Relaxed crystal structures

NiFeF6 (P21/c), relaxed in r2SCAN+U:
{"group": "P2_1/c", "cell": {"a": 7.124, "b": 4.871, "c": 5.325, "beta": 94.32}, "sites": [["Ni", "2a", 0, 0, 0], ["Fe", "2b", 0.5, 0, 0], ["F", "4e", 0.0685, 0.2075, 0.3227], ["F", "4e", 0.2426, 0.6327, 0.5113], ["F", "4e", 0.4373, 0.178, 0.6828]]}
